Relaxed structures from a DFT study of these cases:
- the reaction O-[C4H12NSi]* + MoO2Cl2 → O-MoOCl2(O[C4H12NSi])* at a full inhibitor layer of bis(dimethylamino)dimethylsilane (bound by SiMe2(NMe2)2 + H* → SiC4H12N* + C2H7N; 2.0 per nm²), less one molecule per cell, on amorphous TiO2 with 4.1 OH per nm²
- the reaction O-H* + MoO2Cl2 → O-MoO2Cl* + HCl at a full inhibitor layer of bis(dimethylamino)dimethylsilane (bound by SiMe2(NMe2)2 + H* → SiC4H12N* + C2H7N; 2.0 per nm²), less one molecule per cell, on amorphous TiO2 with 4.1 OH per nm²
- MoO2Cl2 adsorbed on a full inhibitor layer of bis(dimethylamino)dimethylsilane (bound by SiMe2(NMe2)2 + H* → SiC4H12N* + C2H7N; 2.0 per nm²) on amorphous TiO2 with 4.1 OH per nm²
- the reaction O-H* + MoO2Cl2 → O-MoO2Cl* + HCl at a full inhibitor layer of bis(dimethylamino)dimethylsilane (bound by SiMe2(NMe2)2 + H* → SiC4H12N* + C2H7N; 2.0 per nm²) on amorphous TiO2 with 4.1 OH per nm²
- the reaction O-[C4H12NSi]* + MoO2Cl2 → O-MoOCl2(O[C4H12NSi])* at a full inhibitor layer of bis(dimethylamino)dimethylsilane (bound by SiMe2(NMe2)2 + H* → SiC4H12N* + C2H7N; 2.0 per nm²) on amorphous TiO2 with 4.1 OH per nm²
- MoO2Cl2 adsorbed on a full inhibitor layer of bis(dimethylamino)dimethylsilane (bound by SiMe2(NMe2)2 + H* → SiC4H12N* + C2H7N; 2.0 per nm²), less one molecule per cell, on amorphous TiO2 with 4.1 OH per nm²

They can include metastable forms and reference structures, such as a clean host or a free molecule. Learned potentials proposed many of the starting structures, and made any amorphous part.

A slab (C12Cl2H39MoN3O77Si3Ti36), relaxed in r2SCAN+rVV10 with the first 47 atoms held:
173
Lattice="13 0 0 -6.5 11.2583 0 0 0 27.5" pbc="T T F"
O 7.145 3.862 6
O -3.152 5.491 6.403
O 4.19 3.112 6.476
O 3.922 0.177 6.751
Ti 8.773 4.061 6.781
O -2.293 8.465 6.923
O 9.6 2.466 7.042
Ti 5.65 3.967 7.069
Ti -2.344 6.75 7.476
Ti 3.905 1.723 7.724
O 5.365 5.664 7.66
Ti -2.189 10.043 7.885
O -0.652 6.258 7.987
Ti 9.406 1.253 8.396
O 8.118 4.448 8.43
O 4.618 8.38 8.356
O 4.009 11.092 8.418
O 5.609 2.754 8.466
O 7.615 0.843 8.588
O 2.293 1.978 8.579
O -0.467 9.516 8.633
O -3.709 9.711 8.83
Ti 5.281 6.845 9.042
O 4.681 0.531 9.054
O -3.212 6.684 9.059
O 7.301 7.459 9.077
O 1.489 4.777 9.332
O 6.505 10.214 9.357
Ti 4.756 9.804 9.48
Ti 6.247 1.338 9.596
Ti 8.244 5.801 9.605
Ti 0.101 5.889 9.558
Ti -5.105 9.102 9.731
O 9.809 2.031 9.945
O 3.756 6.204 9.909
Ti 1.299 1.832 10.098
Ti 0.307 9.35 10.187
O 2.165 9.78 10.227
O -0.526 1.768 10.281
O 6.402 5.481 10.282
O 0.693 7.411 10.531
Ti 2.87 4.807 10.566
O -1.097 5.112 10.661
O 4.293 3.589 10.766
O 5.373 8.192 10.752
O -0.17 11.157 10.923
O 1.778 0.325 10.963
O 6.779 2.582 11.065
Ti 10.988 1.418 11.196
O 8.893 5.029 11.152
O 1.812 3.079 11.341
O -1.377 8.988 11.278
O 4.391 10.719 11.276
O -4.384 8.759 11.417
Ti 5.801 4.265 11.454
Ti -2.459 4.939 11.825
Ti 2.658 10.155 11.958
O 8.76 0.731 12.148
O 10.69 3.049 12.139
O 1.949 5.521 12.097
Ti 1.513 7.302 12.302
Ti -2.838 8.575 12.318
O 4.674 5.591 12.395
Ti 5.064 7.503 12.356
O 3.122 8.121 12.361
O 0.942 9.351 12.432
O -2.46 6.762 12.497
Ti -0.742 10.402 12.641
Ti 2.148 0.058 12.721
Ti 7.442 1.866 12.679
O -2.694 10.584 12.765
O 6.796 6.977 12.964
O 11.907 1.184 13.092
Ti 1.856 3.37 13.209
O 6.323 3.872 13.315
O 6.233 0.76 13.441
O 5.427 8.935 13.524
O 2.125 1.617 13.586
O -5.607 10.305 13.559
O -2.231 4.751 13.778
Ti -1.475 2.995 13.873
O 0.241 3.672 13.934
O 0.533 6.89 13.913
Ti 5.424 10.802 13.938
H 0.236 5.965 13.962
O -3.804 8.191 14.031
Ti 7.289 8.333 14.014
O -1.106 9.1 13.966
O 3.491 10.519 14.006
O 8.396 2.626 14.11
O 3.213 4.002 14.241
Ti 4.742 4.938 14.226
Ti -2.998 6.436 14.376
O 4.295 6.634 14.76
H 7.078 0.416 14.901
O 8.48 5.61 15.002
Ti 7.464 4.141 15.055
Ti -0.348 8.203 15.349
O 10.801 2.454 15.409
O 1.36 8.939 15.422
O 7.853 0.379 15.494
O -1.748 6.906 15.497
Ti 2.705 10.11 15.633
O 5.903 11.149 15.608
O 5.848 4.626 15.685
O 6.743 7.983 15.697
Ti 9.062 1.872 15.794
H 1.046 5.246 15.964
H 1.939 1.774 16.069
Ti 5.017 7.576 16.169
H 0.456 2.683 16.373
O 4.022 9.065 16.362
O 8.172 3.198 16.537
H -0.654 5.081 16.452
H -4.326 10.084 16.646
H 2.353 7.041 16.684
O -1.038 9.351 16.719
O 9.747 0.369 16.827
C 1.107 1.902 16.765
C 0.339 5.376 16.787
Si 0.235 0.288 16.989
Cl 4.826 0.887 17.227
N 0.345 6.791 17.227
H 10.667 0.365 17.29
C -5.048 10.23 17.456
H 0.667 4.712 17.596
C 1.742 7.113 17.583
H 1.531 2.239 17.716
H -2.978 7.292 17.707
H 7.509 9.262 17.681
H -2.601 5.575 17.848
O 4.939 6.79 17.769
H 4.367 3.943 17.985
H 1.825 8.124 17.982
H -1.16 2.551 18.115
H 7.869 5.382 18.112
N 11.971 0.451 18.208
H 2.132 6.404 18.318
C -2.482 6.548 18.33
Mo -0.746 10.242 18.255
H -4.487 10.577 18.331
O 0.852 10.731 18.333
H 6.805 4.044 18.555
H 5.315 9.647 18.618
Si -0.719 6.98 18.668
C 11.754 1.749 18.849
C 4.123 4.354 18.967
H 3.035 4.452 19.022
C 7.398 4.865 18.959
O -0.586 8.557 19.12
C 5.236 10.601 19.138
Si 4.959 5.997 19.23
H 10.744 1.783 19.272
H -3 6.503 19.291
H 4.221 10.673 19.541
H 8.199 4.431 19.57
H 7.802 7.492 19.599
H -0.531 1.935 19.661
H 4.427 3.624 19.721
N 6.573 5.754 19.758
H -0.227 4.873 19.882
H 5.946 10.61 19.975
C -0.073 5.939 20.068
Cl -1.962 10.882 20.138
H 3.041 7.22 20.224
H 0.983 6.099 20.285
C 7.337 6.833 20.351
C 4.094 7.084 20.474
H 4.539 8.08 20.518
H -0.634 6.197 20.969
H 8.144 6.424 20.97
H 6.708 7.445 20.997
H 4.148 6.649 21.475

A slab (C8Cl2H28MoN2O77Si2Ti36), relaxed in r2SCAN+rVV10 with the first 47 atoms held:
156
Lattice="13 0 0 -6.5 11.2583 0 0 0 27.5" pbc="T T F"
O 7.145 3.862 6
O -3.152 5.491 6.403
O 4.19 3.112 6.476
O 3.922 0.177 6.751
Ti 8.773 4.061 6.781
O -2.293 8.465 6.923
O 9.6 2.466 7.042
Ti 5.65 3.967 7.069
Ti -2.344 6.75 7.476
Ti 3.905 1.723 7.724
O 5.365 5.664 7.66
Ti -2.189 10.043 7.885
O -0.652 6.258 7.987
Ti 9.406 1.253 8.396
O 8.118 4.448 8.43
O 4.618 8.38 8.356
O 4.009 11.092 8.418
O 5.609 2.754 8.466
O 7.615 0.843 8.588
O 2.293 1.978 8.579
O -0.467 9.516 8.633
O -3.709 9.711 8.83
Ti 5.281 6.845 9.042
O 4.681 0.531 9.054
O -3.212 6.684 9.059
O 7.301 7.459 9.077
O 1.489 4.777 9.332
O 6.505 10.214 9.357
Ti 4.756 9.804 9.48
Ti 6.247 1.338 9.596
Ti 8.244 5.801 9.605
Ti 0.101 5.889 9.558
Ti -5.105 9.102 9.731
O 9.809 2.031 9.945
O 3.756 6.204 9.909
Ti 1.299 1.832 10.098
Ti 0.307 9.35 10.187
O 2.165 9.78 10.227
O -0.526 1.768 10.281
O 6.402 5.481 10.282
O 0.693 7.411 10.531
Ti 2.87 4.807 10.566
O -1.097 5.112 10.661
O 4.293 3.589 10.766
O 5.373 8.192 10.752
O -0.17 11.157 10.923
O 1.778 0.325 10.963
O 6.782 2.56 11.104
Ti 10.987 1.416 11.192
O 8.89 5.033 11.157
O 1.808 3.088 11.329
O -1.366 8.979 11.293
O 4.388 10.724 11.267
Ti 5.815 4.244 11.429
O -4.376 8.757 11.413
Ti -2.463 4.958 11.827
Ti 2.663 10.146 11.955
O 10.682 3.056 12.13
O 1.948 5.513 12.101
O 8.782 0.748 12.173
Ti 1.5 7.303 12.309
Ti -2.833 8.59 12.322
O 4.686 5.581 12.363
Ti 5.064 7.507 12.363
O 3.116 8.127 12.35
O 0.944 9.346 12.431
O -2.453 6.767 12.508
Ti 2.156 0.088 12.722
Ti 7.48 1.866 12.743
Ti -0.728 10.393 12.67
O -2.687 10.611 12.737
O 6.798 6.999 12.964
O 11.907 1.203 13.09
Ti 1.821 3.417 13.191
O 6.352 3.893 13.308
O 6.303 0.733 13.498
O 5.431 8.96 13.509
O -5.611 10.338 13.544
O 2.095 1.662 13.566
O -2.285 4.73 13.786
Ti -1.503 2.998 13.853
O 0.199 3.7 13.92
O 0.488 6.867 13.878
Ti 5.441 10.819 13.944
H 0.236 5.932 13.959
O -3.811 8.205 14.026
Ti 7.289 8.368 14.008
O -1.125 9.15 14.01
O 3.493 10.519 13.975
O 3.175 4.031 14.233
Ti 4.701 4.971 14.188
O 8.333 2.576 14.289
Ti -3.019 6.443 14.376
O 4.294 6.677 14.657
H 7.164 0.482 15.038
Ti 7.393 4.176 14.981
O 8.445 5.601 14.989
O 1.395 8.907 15.296
O 10.732 2.367 15.368
Ti -0.35 8.191 15.388
H -2.909 10.395 15.401
O -1.8 6.9 15.503
Ti 2.697 10.064 15.565
O 5.902 11.117 15.63
O 7.896 0.401 15.681
H 2.92 0.764 15.652
O 5.799 4.663 15.654
O 6.728 7.998 15.679
Ti 9.122 1.889 16.034
H 1.237 2.286 16.044
Ti 5.01 7.578 16.12
C -3.348 11.076 16.14
H 2.189 5.942 16.233
H 0.049 4.786 16.313
O 3.973 9.022 16.363
O 7.966 3.275 16.651
N -4.537 10.486 16.737
H -3.731 8.541 16.812
H 3.921 0.002 16.9
Si 0.494 0.077 16.908
O 9.812 0.245 16.862
C 0.785 1.908 16.962
O -0.776 8.996 16.972
H 10.737 0.178 17.128
H -0.166 2.426 17.102
C 1.892 6.489 17.133
N 0.437 6.69 17.131
H 2.408 7.443 17.144
C -0.207 5.369 17.203
H -1.287 5.455 17.257
C -4.219 9.27 17.468
O 4.969 6.71 17.685
H 1.445 2.171 17.793
H 5.747 6.168 17.912
H 7.888 8.803 17.877
H 2.216 5.913 18.006
H 0.152 4.815 18.079
O 7.476 5.563 18.056
Si -0.231 7.99 18.163
Cl 10.052 2.752 18.291
H -3.522 9.489 18.288
H 5.654 9.757 18.336
C 6.111 10.743 18.44
Mo 7.901 3.993 18.541
H 1.898 9.226 18.533
H -2.466 7.029 18.607
H 11.831 0.182 18.763
O 6.507 3.196 19.02
C -1.62 7.361 19.212
C 1.1 8.815 19.155
H -6.171 10.692 19.262
H 0.668 9.642 19.724
H -1.305 6.525 19.841
H 1.56 8.124 19.865
H -1.977 8.154 19.874
Cl 8.842 4.5 20.577

A slab (C8Cl2H28MoN2O77Si2Ti36), relaxed in r2SCAN+rVV10 with the first 47 atoms held:
156
Lattice="13 0 0 -6.5 11.2583 0 0 0 27.5" pbc="T T F"
O 7.145 3.862 6
O -3.152 5.491 6.403
O 4.19 3.112 6.476
O 3.922 0.177 6.751
Ti 8.773 4.061 6.781
O -2.293 8.465 6.923
O 9.6 2.466 7.042
Ti 5.65 3.967 7.069
Ti -2.344 6.75 7.476
Ti 3.905 1.723 7.724
O 5.365 5.664 7.66
Ti -2.189 10.043 7.885
O -0.652 6.258 7.987
Ti 9.406 1.253 8.396
O 8.118 4.448 8.43
O 4.618 8.38 8.356
O 4.009 11.092 8.418
O 5.609 2.754 8.466
O 7.615 0.843 8.588
O 2.293 1.978 8.579
O -0.467 9.516 8.633
O -3.709 9.711 8.83
Ti 5.281 6.845 9.042
O 4.681 0.531 9.054
O -3.212 6.684 9.059
O 7.301 7.459 9.077
O 1.489 4.777 9.332
O 6.505 10.214 9.357
Ti 4.756 9.804 9.48
Ti 6.247 1.338 9.596
Ti 8.244 5.801 9.605
Ti 0.101 5.889 9.558
Ti -5.105 9.102 9.731
O 9.809 2.031 9.945
O 3.756 6.204 9.909
Ti 1.299 1.832 10.098
Ti 0.307 9.35 10.187
O 2.165 9.78 10.227
O -0.526 1.768 10.281
O 6.402 5.481 10.282
O 0.693 7.411 10.531
Ti 2.87 4.807 10.566
O -1.097 5.112 10.661
O 4.293 3.589 10.766
O 5.373 8.192 10.752
O -0.17 11.157 10.923
O 1.778 0.325 10.963
O 6.787 2.56 11.105
Ti 10.985 1.416 11.194
O 8.893 5.035 11.158
O 1.807 3.088 11.33
O -1.365 8.981 11.292
O 4.39 10.726 11.267
Ti 5.817 4.238 11.426
O -4.379 8.759 11.414
Ti -2.46 4.956 11.827
Ti 2.662 10.149 11.955
O 10.678 3.056 12.137
O 1.945 5.511 12.103
O 8.786 0.748 12.176
Ti 1.498 7.302 12.311
O 3.115 8.124 12.347
Ti -2.834 8.597 12.316
O 4.684 5.577 12.356
Ti 5.061 7.505 12.361
O 0.944 9.348 12.433
O -2.446 6.772 12.502
Ti 2.156 0.089 12.722
Ti -0.724 10.398 12.67
O -2.686 10.614 12.734
Ti 7.485 1.869 12.752
O 6.799 6.996 12.951
O 11.902 1.203 13.094
Ti 1.819 3.418 13.192
O 6.329 3.883 13.314
O 6.307 0.732 13.502
O 5.438 8.956 13.507
O -5.608 10.335 13.545
O 2.094 1.662 13.565
O -2.261 4.74 13.787
Ti -1.507 2.996 13.861
O 0.2 3.688 13.932
O 0.487 6.873 13.884
Ti 5.448 10.816 13.94
H 0.223 5.941 13.96
O -3.804 8.211 14.021
Ti 7.29 8.357 14
O -1.123 9.158 14.011
O 3.499 10.503 13.971
O 3.179 4.026 14.237
Ti 4.706 4.96 14.174
O 8.327 2.581 14.289
Ti -3.004 6.454 14.362
O 4.292 6.681 14.623
O 8.441 5.606 14.911
H 7.19 0.484 15.033
Ti 7.405 4.179 14.98
O 1.399 8.896 15.308
O 10.726 2.38 15.386
Ti -0.36 8.208 15.394
H -2.923 10.473 15.411
O -1.797 6.914 15.509
Ti 2.714 10.044 15.562
O 5.905 11.126 15.624
O 7.914 0.395 15.683
H 2.913 0.841 15.682
O 5.807 4.703 15.653
O 6.734 7.974 15.671
Ti 9.135 1.877 16.08
H 1.191 2.356 16.061
Ti 5.01 7.536 16.096
C -3.355 11.148 16.16
H 2.08 5.856 16.274
O 3.991 8.98 16.359
H -0.133 4.847 16.469
O 8.005 3.334 16.641
H -3.743 8.609 16.815
N -4.54 10.559 16.762
Si 0.475 0.125 16.907
H 3.923 0.062 16.916
O 9.818 0.189 16.86
C 0.731 1.962 16.968
O -0.778 9.065 16.958
H -0.235 2.458 17.095
C 1.847 6.471 17.15
H 2.41 7.396 17.081
H 10.717 0.131 17.201
N 0.407 6.752 17.19
C -0.312 5.479 17.344
H -1.383 5.641 17.435
C -4.228 9.335 17.477
O 4.923 6.607 17.644
H 5.443 5.794 17.691
H 1.37 2.23 17.813
H 7.874 8.87 17.879
O 9.774 2.429 17.98
H 2.178 5.932 18.044
Cl 8.14 5.843 18.065
H 0.046 4.94 18.23
Si -0.161 8.136 18.172
H 2.034 9.323 18.345
H -3.532 9.538 18.303
H 5.603 9.822 18.333
C 6.087 10.794 18.442
Mo 8.63 3.64 18.566
H 11.831 0.256 18.774
H -2.363 7.236 18.873
C 1.251 8.983 19.025
O 7.349 2.896 19.338
H 6.808 10.718 19.26
C -1.476 7.63 19.372
H 0.878 9.861 19.558
H 1.722 8.322 19.757
H -1.785 8.496 19.963
H -1.112 6.869 20.066
Cl 9.934 4.343 20.307

A slab (C8Cl2H28MoN2O77Si2Ti36), relaxed in r2SCAN+rVV10 with the first 47 atoms held:
156
Lattice="13 0 0 -6.5 11.2583 0 0 0 27.5" pbc="T T F"
O 7.145 3.862 6
O -3.152 5.491 6.403
O 4.19 3.112 6.476
O 3.922 0.177 6.751
Ti 8.773 4.061 6.781
O -2.293 8.465 6.923
O 9.6 2.466 7.042
Ti 5.65 3.967 7.069
Ti -2.344 6.75 7.476
Ti 3.905 1.723 7.724
O 5.365 5.664 7.66
Ti -2.189 10.043 7.885
O -0.652 6.258 7.987
Ti 9.406 1.253 8.396
O 8.118 4.448 8.43
O 4.618 8.38 8.356
O 4.009 11.092 8.418
O 5.609 2.754 8.466
O 7.615 0.843 8.588
O 2.293 1.978 8.579
O -0.467 9.516 8.633
O -3.709 9.711 8.83
Ti 5.281 6.845 9.042
O 4.681 0.531 9.054
O -3.212 6.684 9.059
O 7.301 7.459 9.077
O 1.489 4.777 9.332
O 6.505 10.214 9.357
Ti 4.756 9.804 9.48
Ti 6.247 1.338 9.596
Ti 8.244 5.801 9.605
Ti 0.101 5.889 9.558
Ti -5.105 9.102 9.731
O 9.809 2.031 9.945
O 3.756 6.204 9.909
Ti 1.299 1.832 10.098
Ti 0.307 9.35 10.187
O 2.165 9.78 10.227
O -0.526 1.768 10.281
O 6.402 5.481 10.282
O 0.693 7.411 10.531
Ti 2.87 4.807 10.566
O -1.097 5.112 10.661
O 4.293 3.589 10.766
O 5.373 8.192 10.752
O -0.17 11.157 10.923
O 1.778 0.325 10.963
O 6.786 2.558 11.103
Ti 10.986 1.417 11.195
O 8.895 5.036 11.159
O 1.807 3.088 11.33
O -1.362 8.979 11.291
O 4.389 10.727 11.267
Ti 5.815 4.24 11.424
O -4.376 8.758 11.411
Ti -2.459 4.958 11.829
Ti 2.667 10.141 11.957
O 10.679 3.057 12.139
O 1.947 5.511 12.103
O 8.787 0.744 12.177
Ti 1.501 7.303 12.311
Ti -2.832 8.596 12.316
O 4.686 5.58 12.36
Ti 5.068 7.509 12.364
O 3.117 8.128 12.352
O 0.946 9.346 12.433
O -2.441 6.772 12.505
Ti 2.16 0.089 12.722
Ti 7.482 1.857 12.744
Ti -0.723 10.393 12.672
O -2.682 10.613 12.73
O 6.798 7 12.952
O 11.901 1.205 13.1
Ti 1.824 3.419 13.192
O 6.334 3.88 13.3
O 6.309 0.727 13.505
O 5.442 8.963 13.504
O 2.103 1.664 13.564
O -5.601 10.339 13.554
O -2.262 4.739 13.791
Ti -1.504 3 13.864
O 0.202 3.688 13.929
O 0.496 6.876 13.886
Ti 5.45 10.818 13.949
H 0.235 5.943 13.968
O -3.802 8.215 14.019
Ti 7.292 8.361 14.008
O -1.121 9.158 14.014
O 3.502 10.512 13.981
O 3.178 4.032 14.241
Ti 4.703 4.971 14.181
O 8.325 2.568 14.295
Ti -3 6.46 14.366
O 4.297 6.682 14.65
Ti 7.403 4.188 14.94
O 8.434 5.618 14.888
H 7.181 0.484 15.062
O 1.402 8.915 15.311
O 10.724 2.391 15.396
Ti -0.348 8.208 15.4
H -2.912 10.439 15.381
O -1.791 6.919 15.508
O 5.822 4.698 15.642
Ti 2.722 10.055 15.576
O 5.914 11.125 15.634
O 7.909 0.407 15.71
H 2.936 0.808 15.678
O 6.733 7.982 15.673
Ti 9.125 1.902 16.063
H 1.244 2.317 16.06
Ti 5.02 7.533 16.133
C -3.334 11.107 16.141
H 2.143 5.912 16.25
H -0.038 4.817 16.376
O 3.994 8.992 16.364
O 8.039 3.382 16.635
N -4.519 10.518 16.744
O 9.848 0.24 16.849
H -3.726 8.564 16.79
H 3.95 0.006 16.894
Si 0.505 0.095 16.909
C 0.78 1.931 16.969
O -0.771 9.033 16.977
H 10.774 0.176 17.11
H -0.179 2.44 17.095
C 1.871 6.484 17.143
H 2.409 7.425 17.129
N 0.422 6.72 17.158
C -0.259 5.419 17.263
H -1.335 5.541 17.336
C -4.204 9.289 17.456
O 4.95 6.651 17.687
H 1.423 2.196 17.812
O 8.614 5.896 17.755
H 5.416 5.835 17.937
H 7.902 8.821 17.863
H 2.194 5.916 18.024
H 0.102 4.868 18.14
Si -0.201 8.054 18.179
H -3.501 9.492 18.276
H 5.651 9.78 18.333
Cl 9.935 2.629 18.394
Mo 8.162 4.4 18.372
C 6.121 10.76 18.443
H 1.961 9.271 18.463
O 6.483 4.43 18.604
H -2.424 7.122 18.729
H 11.85 0.208 18.768
C 1.169 8.889 19.111
C -1.558 7.472 19.294
H -6.16 10.696 19.263
H 0.761 9.737 19.666
H 1.634 8.211 19.832
H -1.22 6.658 19.941
H -1.887 8.29 19.938
Cl 8.834 4.603 20.56

A slab (C8H28N2O75Si2Ti36), relaxed in r2SCAN+rVV10 with the first 47 atoms held:
151
Lattice="13 0 0 -6.5 11.2583 0 0 0 27.5" pbc="T T F"
O 7.145 3.862 6
O -3.152 5.491 6.403
O 4.19 3.112 6.476
O 3.922 0.177 6.751
Ti 8.773 4.061 6.781
O -2.293 8.465 6.923
O 9.6 2.466 7.042
Ti 5.65 3.967 7.069
Ti -2.344 6.75 7.476
Ti 3.905 1.723 7.724
O 5.365 5.664 7.66
Ti -2.189 10.043 7.885
O -0.652 6.258 7.987
Ti 9.406 1.253 8.396
O 8.118 4.448 8.43
O 4.618 8.38 8.356
O 4.009 11.092 8.418
O 5.609 2.754 8.466
O 7.615 0.843 8.588
O 2.293 1.978 8.579
O -0.467 9.516 8.633
O -3.709 9.711 8.83
Ti 5.281 6.845 9.042
O 4.681 0.531 9.054
O -3.212 6.684 9.059
O 7.301 7.459 9.077
O 1.489 4.777 9.332
O 6.505 10.214 9.357
Ti 4.756 9.804 9.48
Ti 6.247 1.338 9.596
Ti 8.244 5.801 9.605
Ti 0.101 5.889 9.558
Ti -5.105 9.102 9.731
O 9.809 2.031 9.945
O 3.756 6.204 9.909
Ti 1.299 1.832 10.098
Ti 0.307 9.35 10.187
O 2.165 9.78 10.227
O -0.526 1.768 10.281
O 6.402 5.481 10.282
O 0.693 7.411 10.531
Ti 2.87 4.807 10.566
O -1.097 5.112 10.661
O 4.293 3.589 10.766
O 5.373 8.192 10.752
O -0.17 11.157 10.923
O 1.778 0.325 10.963
O 6.78 2.577 11.074
Ti 10.989 1.419 11.196
O 8.896 5.029 11.152
O 1.805 3.087 11.332
O -1.365 8.974 11.307
O 4.391 10.724 11.267
Ti 5.804 4.263 11.446
O -4.408 8.737 11.416
Ti -2.458 4.943 11.828
Ti 2.676 10.124 11.951
O 10.693 3.049 12.147
O 1.954 5.51 12.107
O 8.773 0.709 12.157
Ti 1.504 7.304 12.309
Ti -2.862 8.572 12.303
O 4.684 5.597 12.368
Ti 5.081 7.514 12.371
O 3.124 8.124 12.362
O 0.947 9.334 12.427
O -2.459 6.763 12.501
Ti 2.168 0.103 12.726
Ti 7.445 1.819 12.665
Ti -0.738 10.373 12.675
O -2.699 10.572 12.746
O 6.811 7.007 12.966
O 11.927 1.199 13.101
Ti 1.855 3.434 13.196
O 6.311 3.898 13.325
O 6.246 0.741 13.466
O 5.455 8.981 13.503
O 2.149 1.677 13.567
O -5.586 10.358 13.572
O -2.232 4.75 13.783
Ti -1.47 3.002 13.878
O 0.246 3.695 13.948
O 0.487 6.87 13.876
H 0.227 5.937 13.952
O -3.784 8.211 14.022
Ti 7.311 8.38 14.004
O 3.52 10.53 14.022
Ti 5.459 10.83 13.969
O 8.361 2.594 14.12
O -1.061 9.203 14.079
O 3.216 4.052 14.242
Ti 4.762 4.955 14.195
Ti -2.992 6.44 14.382
O 4.371 6.693 14.663
H 7.081 0.348 14.986
Ti 7.456 4.145 15.047
O 8.471 5.604 14.989
O 1.464 8.858 15.322
O 10.772 2.43 15.391
Ti -0.307 8.188 15.41
H -2.893 10.414 15.398
O -1.776 6.924 15.512
O 7.851 0.331 15.585
Ti 2.718 10.063 15.607
H 2.941 0.782 15.661
O 5.843 4.644 15.692
O 6.761 8.03 15.678
O 5.916 11.132 15.664
Ti 9.042 1.873 15.785
H 1.262 2.296 16.085
Ti 5.037 7.594 16.117
C -3.321 11.094 16.144
H 2.197 5.886 16.202
H 0.046 4.772 16.32
O 4.007 9.033 16.435
O 8.157 3.196 16.535
O 9.792 0.36 16.844
H -3.698 8.558 16.803
N -4.5 10.505 16.76
H 3.961 0.018 16.893
Si 0.521 0.077 16.931
H 10.754 0.326 16.941
C 0.804 1.911 16.998
O -0.697 8.991 17.011
H -0.151 2.425 17.126
C 1.929 6.433 17.111
N 0.479 6.661 17.141
H 2.462 7.377 17.116
C -0.193 5.356 17.213
H -1.272 5.467 17.269
H 5.427 5.705 17.493
C -4.171 9.283 17.474
O 5.037 6.584 17.616
H 1.455 2.173 17.836
H -5.059 8.817 17.897
H 2.259 5.846 17.976
H 0.16 4.791 18.084
Si -0.14 7.975 18.181
H -3.458 9.493 18.282
H 5.749 9.72 18.368
H 2.03 9.155 18.526
C 6.147 10.732 18.462
H 11.81 0.123 18.733
H -2.369 7.031 18.68
C 1.224 8.77 19.155
C -1.518 7.378 19.268
H -6.156 10.745 19.304
H 0.82 9.611 19.723
H -1.192 6.562 19.917
H 1.671 8.069 19.864
H -1.864 8.193 19.907
